Relaxed structures: I41/amd Sn(100) on Immm Ti3B4(001)

1 cell of Sn(100) on 2 of Ti3B4(001), with [001] along [010]; the film is strained by +3.9% and +2.2% in the plane and −3.5% along its normal. The learned potential PET-MAD placed the film on the substrate, for up to three pairs of terminations. DFT then relaxed up to 6 Å on each side of the interface, with the rest of the substrate held and the rest of the film rigid, and the same atoms of each slab alone.

The interface (B16Sn8Ti12), relaxed in r2SCAN+rVV10:
36
Lattice="0 3.254 0 -6.0667 0 0 0 0 35.84" pbc="T T F"
Ti -3.035 1.63 6.772
Ti -0.002 1.63 6.772
B -4.552 0.001 7.429
B -1.519 0.001 7.429
B -3.036 0 8.361
B -0.002 0 8.361
Ti -4.552 1.627 9.231
Ti -1.518 1.627 9.231
B -3.035 0.001 10.129
B -0.001 0.001 10.129
B -4.551 0.001 11.044
B -1.518 0.001 11.044
Ti -3.033 1.627 11.76
Ti 0 1.627 11.76
Ti -4.55 0 13.535
Ti -1.517 0 13.535
B -3.033 1.627 14.263
B 0 1.627 14.263
B -4.55 1.627 15.176
B -1.516 1.627 15.176
Ti -3.033 3.253 16.075
Ti 0 3.253 16.075
B -4.55 1.626 16.955
B -1.516 1.626 16.955
B -3.033 1.626 17.806
B 0.001 1.625 17.806
Ti -4.549 3.252 18.603
Ti -1.516 3.252 18.603
Sn -6.066 1.633 20.583
Sn -3.032 1.617 20.584
Sn -3.028 1.544 23.565
Sn -6.061 1.564 23.562
Sn -6.057 3.036 26.405
Sn -3.028 3.239 26.407
Sn -6.065 1.497 29.065
Sn -3.031 1.517 29.07

The strained slab of I41/amd Sn(100) alone (Sn8), relaxed in r2SCAN+rVV10:
8
Lattice="0 3.254 0 -6.0667 0 0 0 0 21.6" pbc="T T F"
Sn -3.039 3.115 6.762
Sn -0.006 3.137 6.76
Sn -3.035 1.468 9.392
Sn -0.002 1.53 9.391
Sn -0.002 3.019 12.24
Sn -3.039 3.222 12.243
Sn -3.043 1.501 14.905
Sn -0.01 1.481 14.9
